Relaxed structures from a DFT study of the etch step *TiI + *I → TiI2(g) (the Ti is an adatom, and takes I from the terrace) on Ti(0001) with 0.8 I per nm² on its terrace

They can include metastable forms and reference structures, such as a clean host or a free molecule. Learned potentials proposed many of the starting structures, and made any amorphous part.

A slab (2 I and 65 Ti atoms, net moment 7.1 μB), relaxed in r2SCAN+rVV10 with the first 32 atoms held:
67
Lattice="11.7103 0 0 -5.8552 10.1414 0 0 0 22.5" pbc="T T F"
Ti 0 1.69 6
Ti 2.928 1.69 6
Ti 5.855 1.69 6
Ti 8.783 1.69 6
Ti -1.464 4.226 6
Ti 1.464 4.226 6
Ti 4.391 4.226 6
Ti 7.319 4.226 6
Ti -2.928 6.761 6
Ti 0 6.761 6
Ti 2.928 6.761 6
Ti 5.855 6.761 6
Ti -4.391 9.296 6
Ti -1.464 9.296 6
Ti 1.464 9.296 6
Ti 4.391 9.296 6
Ti 1.464 0.845 8.313
Ti 4.391 0.845 8.313
Ti 7.319 0.845 8.313
Ti 10.246 0.845 8.313
Ti 0 3.381 8.313
Ti 2.928 3.381 8.313
Ti 5.855 3.381 8.313
Ti 8.783 3.381 8.313
Ti -1.464 5.916 8.313
Ti 1.464 5.916 8.313
Ti 4.391 5.916 8.313
Ti 7.319 5.916 8.313
Ti -2.928 8.451 8.313
Ti 0 8.451 8.313
Ti 2.928 8.451 8.313
Ti 5.855 8.451 8.313
Ti 5.854 1.56 10.621
Ti 4.291 4.304 10.625
Ti 7.42 4.28 10.65
Ti -4.392 9.31 10.747
Ti 0.017 1.694 10.765
Ti 2.997 1.724 10.819
Ti 8.725 1.734 10.778
Ti -1.46 4.194 10.799
Ti 1.461 4.194 10.774
Ti 5.866 6.702 10.816
Ti -2.951 6.779 10.786
Ti -0.007 6.756 10.77
Ti 2.96 6.801 10.826
Ti -1.489 9.309 10.782
Ti 1.514 9.293 10.795
Ti 4.378 9.292 10.797
Ti 5.848 3.363 12.551
Ti 10.22 0.89 12.94
Ti 1.469 5.896 12.946
Ti 1.492 0.856 13
Ti 7.257 0.932 13.005
Ti 0.01 3.379 12.976
Ti 3.042 3.427 13.039
Ti 8.705 3.383 13.048
Ti 7.305 5.815 13.036
Ti -1.482 5.914 12.967
Ti -2.944 8.46 12.956
Ti 0.004 8.472 12.953
Ti 5.899 8.467 12.986
Ti 4.495 0.91 13.055
Ti 4.438 5.775 13.063
Ti 2.909 8.483 13.085
Ti 5.581 3.191 14.843
I 4.479 7.569 15.315
I 3.045 1.763 15.428

A slab (2 I and 65 Ti atoms, net moment 7.3 μB), relaxed in r2SCAN+rVV10 with the first 32 atoms held:
67
Lattice="11.7103 0 0 -5.8552 10.1414 0 0 0 22.5" pbc="T T F"
Ti 0 1.69 6
Ti 2.928 1.69 6
Ti 5.855 1.69 6
Ti 8.783 1.69 6
Ti -1.464 4.226 6
Ti 1.464 4.226 6
Ti 4.391 4.226 6
Ti 7.319 4.226 6
Ti -2.928 6.761 6
Ti 0 6.761 6
Ti 2.928 6.761 6
Ti 5.855 6.761 6
Ti -4.391 9.296 6
Ti -1.464 9.296 6
Ti 1.464 9.296 6
Ti 4.391 9.296 6
Ti 1.464 0.845 8.313
Ti 4.391 0.845 8.313
Ti 7.319 0.845 8.313
Ti 10.246 0.845 8.313
Ti 0 3.381 8.313
Ti 2.928 3.381 8.313
Ti 5.855 3.381 8.313
Ti 8.783 3.381 8.313
Ti -1.464 5.916 8.313
Ti 1.464 5.916 8.313
Ti 4.391 5.916 8.313
Ti 7.319 5.916 8.313
Ti -2.928 8.451 8.313
Ti 0 8.451 8.313
Ti 2.928 8.451 8.313
Ti 5.855 8.451 8.313
Ti 4.392 4.099 10.631
Ti 2.822 6.827 10.633
Ti 5.951 6.84 10.639
Ti 8.784 1.697 10.732
Ti 0.01 1.694 10.789
Ti 2.886 1.678 10.82
Ti 5.872 1.697 10.82
Ti -1.468 4.248 10.761
Ti 1.527 4.265 10.752
Ti 7.243 4.254 10.765
Ti -2.92 6.727 10.784
Ti -0.018 6.734 10.802
Ti 4.386 9.224 10.828
Ti -4.438 9.33 10.812
Ti -1.454 9.312 10.77
Ti 1.5 9.315 10.788
Ti 4.385 5.911 12.554
Ti 0.034 3.429 12.925
Ti 8.748 3.4 12.916
Ti -2.935 8.443 12.932
Ti 4.389 0.846 13.027
Ti 7.357 0.844 12.968
Ti 10.195 0.851 12.976
Ti 2.935 3.465 13.024
Ti -1.473 5.91 13.005
Ti 1.555 5.913 13.015
Ti 7.221 5.909 13.006
Ti 2.94 8.323 13.039
Ti 0.023 8.455 12.963
Ti 1.463 0.851 13.074
Ti 5.837 3.469 13.059
Ti 5.836 8.312 13.09
Ti 4.374 5.601 14.846
I 5.75 10.135 15.324
I 4.358 2.646 15.418

A slab (2 I and 65 Ti atoms, net moment 6.9 μB), relaxed in r2SCAN+rVV10 with the first 32 atoms held:
67
Lattice="11.7103 0 0 -5.8552 10.1414 0 0 0 22.5" pbc="T T F"
Ti 0 1.69 6
Ti 2.928 1.69 6
Ti 5.855 1.69 6
Ti 8.783 1.69 6
Ti -1.464 4.226 6
Ti 1.464 4.226 6
Ti 4.391 4.226 6
Ti 7.319 4.226 6
Ti -2.928 6.761 6
Ti 0 6.761 6
Ti 2.928 6.761 6
Ti 5.855 6.761 6
Ti -4.391 9.296 6
Ti -1.464 9.296 6
Ti 1.464 9.296 6
Ti 4.391 9.296 6
Ti 1.464 0.845 8.313
Ti 4.391 0.845 8.313
Ti 7.319 0.845 8.313
Ti 10.246 0.845 8.313
Ti 0 3.381 8.313
Ti 2.928 3.381 8.313
Ti 5.855 3.381 8.313
Ti 8.783 3.381 8.313
Ti -1.464 5.916 8.313
Ti 1.464 5.916 8.313
Ti 4.391 5.916 8.313
Ti 7.319 5.916 8.313
Ti -2.928 8.451 8.313
Ti 0 8.451 8.313
Ti 2.928 8.451 8.313
Ti 5.855 8.451 8.313
Ti 4.396 4.097 10.62
Ti 2.811 6.825 10.629
Ti 5.954 6.831 10.659
Ti 0.012 1.703 10.769
Ti 2.887 1.695 10.784
Ti 5.893 1.704 10.794
Ti 8.771 1.692 10.762
Ti -1.458 4.229 10.772
Ti 1.523 4.266 10.823
Ti 7.261 4.26 10.778
Ti -2.925 6.737 10.786
Ti -0.01 6.734 10.791
Ti 4.398 9.22 10.79
Ti -4.42 9.325 10.846
Ti -1.461 9.294 10.771
Ti 1.492 9.323 10.803
Ti 4.372 5.909 12.552
Ti 10.242 0.816 12.921
Ti 4.395 0.877 12.94
Ti 8.751 3.401 12.949
Ti 7.332 0.856 13.004
Ti 0.018 3.401 13.008
Ti 3.032 3.457 13.037
Ti 5.792 3.481 13.022
Ti -1.47 5.915 12.982
Ti 7.241 5.913 13.014
Ti 2.984 8.346 13.027
Ti -2.911 8.432 13.016
Ti 0.021 8.447 12.966
Ti 1.454 0.887 13.059
Ti 1.566 5.972 13.059
Ti 5.802 8.368 13.12
Ti 4.118 5.735 14.846
I 1.594 4.281 15.43
I -4.353 9.311 15.367

A slab (2 I and 65 Ti atoms, net moment 7.2 μB), relaxed in r2SCAN+rVV10 with the first 32 atoms held:
67
Lattice="11.7103 0 0 -5.8552 10.1414 0 0 0 22.5" pbc="T T F"
Ti 0 1.69 6
Ti 2.928 1.69 6
Ti 5.855 1.69 6
Ti 8.783 1.69 6
Ti -1.464 4.226 6
Ti 1.464 4.226 6
Ti 4.391 4.226 6
Ti 7.319 4.226 6
Ti -2.928 6.761 6
Ti 0 6.761 6
Ti 2.928 6.761 6
Ti 5.855 6.761 6
Ti -4.391 9.296 6
Ti -1.464 9.296 6
Ti 1.464 9.296 6
Ti 4.391 9.296 6
Ti 1.464 0.845 8.313
Ti 4.391 0.845 8.313
Ti 7.319 0.845 8.313
Ti 10.246 0.845 8.313
Ti 0 3.381 8.313
Ti 2.928 3.381 8.313
Ti 5.855 3.381 8.313
Ti 8.783 3.381 8.313
Ti -1.464 5.916 8.313
Ti 1.464 5.916 8.313
Ti 4.391 5.916 8.313
Ti 7.319 5.916 8.313
Ti -2.928 8.451 8.313
Ti 0 8.451 8.313
Ti 2.928 8.451 8.313
Ti 5.855 8.451 8.313
Ti 5.852 1.56 10.622
Ti 4.292 4.305 10.625
Ti 7.42 4.279 10.65
Ti -4.394 9.308 10.747
Ti 0.017 1.695 10.765
Ti 2.994 1.724 10.818
Ti 8.724 1.733 10.78
Ti -1.461 4.193 10.799
Ti 1.462 4.196 10.773
Ti 5.865 6.703 10.816
Ti -2.95 6.78 10.785
Ti -0.006 6.754 10.769
Ti 2.959 6.802 10.826
Ti -1.492 9.309 10.783
Ti 1.512 9.294 10.794
Ti 4.377 9.292 10.797
Ti 5.847 3.363 12.553
Ti 10.22 0.89 12.939
Ti 1.469 5.897 12.949
Ti 0.003 8.471 12.949
Ti 1.491 0.852 12.998
Ti 7.255 0.932 13.006
Ti 0.011 3.381 12.974
Ti 3.043 3.427 13.037
Ti 8.706 3.384 13.048
Ti 7.304 5.816 13.032
Ti -1.482 5.913 12.965
Ti -2.947 8.458 12.958
Ti 5.897 8.466 12.987
Ti 4.492 0.91 13.056
Ti 4.435 5.775 13.062
Ti 2.908 8.484 13.083
Ti 5.575 3.195 14.847
I 4.472 7.569 15.314
I 3.042 1.764 15.427

A molecule (2 I and 1 Ti atoms, net moment 2 μB), relaxed in r2SCAN+rVV10:
3
pbc="F F F"
Ti 0.017 -0.012 -0.014
I -1.435 -2.157 0.095
I 1.419 2.168 -0.081

A slab (2 I and 65 Ti atoms, net moment 6.4 μB), relaxed in r2SCAN+rVV10 with the first 32 atoms held:
67
Lattice="11.7103 0 0 -5.8552 10.1414 0 0 0 22.5" pbc="T T F"
Ti 0 1.69 6
Ti 2.928 1.69 6
Ti 5.855 1.69 6
Ti 8.783 1.69 6
Ti -1.464 4.226 6
Ti 1.464 4.226 6
Ti 4.391 4.226 6
Ti 7.319 4.226 6
Ti -2.928 6.761 6
Ti 0 6.761 6
Ti 2.928 6.761 6
Ti 5.855 6.761 6
Ti -4.391 9.296 6
Ti -1.464 9.296 6
Ti 1.464 9.296 6
Ti 4.391 9.296 6
Ti 1.464 0.845 8.313
Ti 4.391 0.845 8.313
Ti 7.319 0.845 8.313
Ti 10.246 0.845 8.313
Ti 0 3.381 8.313
Ti 2.928 3.381 8.313
Ti 5.855 3.381 8.313
Ti 8.783 3.381 8.313
Ti -1.464 5.916 8.313
Ti 1.464 5.916 8.313
Ti 4.391 5.916 8.313
Ti 7.319 5.916 8.313
Ti -2.928 8.451 8.313
Ti 0 8.451 8.313
Ti 2.928 8.451 8.313
Ti 5.855 8.451 8.313
Ti 4.388 4.106 10.646
Ti 2.822 6.822 10.58
Ti 5.958 6.824 10.646
Ti -0.016 1.698 10.788
Ti 2.905 1.706 10.779
Ti 5.893 1.705 10.798
Ti 8.791 1.665 10.782
Ti -1.437 4.231 10.782
Ti 1.521 4.243 10.831
Ti 7.262 4.259 10.79
Ti -2.921 6.721 10.798
Ti -0.015 6.743 10.779
Ti 4.404 9.237 10.831
Ti -4.418 9.309 10.78
Ti -1.467 9.298 10.775
Ti 1.471 9.318 10.778
Ti 4.371 5.928 12.547
Ti 1.469 0.843 12.947
Ti 8.772 3.387 12.942
Ti 7.329 0.838 12.989
Ti 10.258 0.812 13.043
Ti 4.396 0.864 12.956
Ti 0.034 3.386 13.043
Ti 5.811 3.46 13.038
Ti -1.452 5.91 12.989
Ti 7.229 5.916 13.038
Ti 1.591 5.976 13.001
Ti 2.937 8.31 13.001
Ti -2.942 8.438 12.956
Ti 0.016 8.442 12.965
Ti 3.016 3.432 13.083
Ti 5.855 8.351 13.083
Ti 4.034 6.122 14.805
I 1.717 4.439 15.476
I 4.332 8.972 15.475

A slab (2 I and 65 Ti atoms, net moment 6.8 μB), relaxed in r2SCAN+rVV10 with the first 32 atoms held:
67
Lattice="11.7103 0 0 -5.8552 10.1414 0 0 0 22.5" pbc="T T F"
Ti 0 1.69 6
Ti 2.928 1.69 6
Ti 5.855 1.69 6
Ti 8.783 1.69 6
Ti -1.464 4.226 6
Ti 1.464 4.226 6
Ti 4.391 4.226 6
Ti 7.319 4.226 6
Ti -2.928 6.761 6
Ti 0 6.761 6
Ti 2.928 6.761 6
Ti 5.855 6.761 6
Ti -4.391 9.296 6
Ti -1.464 9.296 6
Ti 1.464 9.296 6
Ti 4.391 9.296 6
Ti 1.464 0.845 8.313
Ti 4.391 0.845 8.313
Ti 7.319 0.845 8.313
Ti 10.246 0.845 8.313
Ti 0 3.381 8.313
Ti 2.928 3.381 8.313
Ti 5.855 3.381 8.313
Ti 8.783 3.381 8.313
Ti -1.464 5.916 8.313
Ti 1.464 5.916 8.313
Ti 4.391 5.916 8.313
Ti 7.319 5.916 8.313
Ti -2.928 8.451 8.313
Ti 0 8.451 8.313
Ti 2.928 8.451 8.313
Ti 5.855 8.451 8.313
Ti 2.931 1.569 10.623
Ti 1.361 4.288 10.623
Ti 4.497 4.286 10.645
Ti 0.054 1.72 10.724
Ti 1.473 9.301 10.739
Ti 5.778 1.722 10.785
Ti 8.786 1.705 10.759
Ti -1.487 4.219 10.826
Ti 7.321 4.186 10.787
Ti 2.916 6.678 10.785
Ti -2.891 6.781 10.798
Ti 0.034 6.765 10.824
Ti 5.822 6.782 10.788
Ti -4.408 9.279 10.826
Ti -1.442 9.324 10.824
Ti 4.406 9.291 10.758
Ti 2.926 3.379 12.553
Ti 7.284 0.86 12.928
Ti 10.283 0.866 12.919
Ti 7.321 5.917 12.937
Ti 2.924 8.413 12.927
Ti 1.448 0.944 13
Ti 0.078 3.318 13
Ti 5.773 3.39 13.03
Ti 8.762 3.364 12.998
Ti 4.358 5.84 13.031
Ti 5.83 8.444 12.998
Ti 0.035 8.471 12.968
Ti 4.353 0.958 13.078
Ti 1.542 5.826 13.077
Ti -1.437 5.923 13.062
Ti -2.908 8.471 13.061
Ti 2.558 3.168 14.804
I 2.837 0.259 15.45
I 0.177 4.862 15.449

A slab (2 I and 65 Ti atoms, net moment 7.2 μB), relaxed in r2SCAN+rVV10 with the first 32 atoms held:
67
Lattice="11.7103 0 0 -5.8552 10.1414 0 0 0 22.5" pbc="T T F"
Ti 0 1.69 6
Ti 2.928 1.69 6
Ti 5.855 1.69 6
Ti 8.783 1.69 6
Ti -1.464 4.226 6
Ti 1.464 4.226 6
Ti 4.391 4.226 6
Ti 7.319 4.226 6
Ti -2.928 6.761 6
Ti 0 6.761 6
Ti 2.928 6.761 6
Ti 5.855 6.761 6
Ti -4.391 9.296 6
Ti -1.464 9.296 6
Ti 1.464 9.296 6
Ti 4.391 9.296 6
Ti 1.464 0.845 8.313
Ti 4.391 0.845 8.313
Ti 7.319 0.845 8.313
Ti 10.246 0.845 8.313
Ti 0 3.381 8.313
Ti 2.928 3.381 8.313
Ti 5.855 3.381 8.313
Ti 8.783 3.381 8.313
Ti -1.464 5.916 8.313
Ti 1.464 5.916 8.313
Ti 4.391 5.916 8.313
Ti 7.319 5.916 8.313
Ti -2.928 8.451 8.313
Ti 0 8.451 8.313
Ti 2.928 8.451 8.313
Ti 5.855 8.451 8.313
Ti 1.353 4.264 10.618
Ti 4.498 4.3 10.641
Ti 2.928 1.575 10.658
Ti 4.38 9.3 10.746
Ti 0.063 1.707 10.797
Ti 5.79 1.721 10.755
Ti 8.783 1.691 10.757
Ti -1.457 4.179 10.798
Ti 7.339 4.195 10.843
Ti 2.949 6.675 10.821
Ti -2.951 6.753 10.772
Ti 0.012 6.787 10.777
Ti 5.831 6.768 10.819
Ti -4.411 9.316 10.782
Ti -1.425 9.296 10.793
Ti 1.461 9.267 10.772
Ti 2.93 3.4 12.572
Ti 7.285 0.858 12.914
Ti 10.27 0.858 12.95
Ti -1.465 5.897 12.939
Ti 4.351 0.896 13.026
Ti 5.741 3.321 13.029
Ti 8.817 3.336 13.006
Ti 0.117 3.373 13.034
Ti 1.457 5.774 12.999
Ti 7.315 5.933 13.041
Ti -0.001 8.444 12.999
Ti 2.956 8.427 12.991
Ti -2.928 8.469 12.953
Ti 5.846 8.483 12.952
Ti 1.526 0.91 13.053
Ti 4.356 5.833 13.131
Ti 3.099 3.778 14.866
I 5.99 4.841 15.416
I 2.619 6.762 15.4
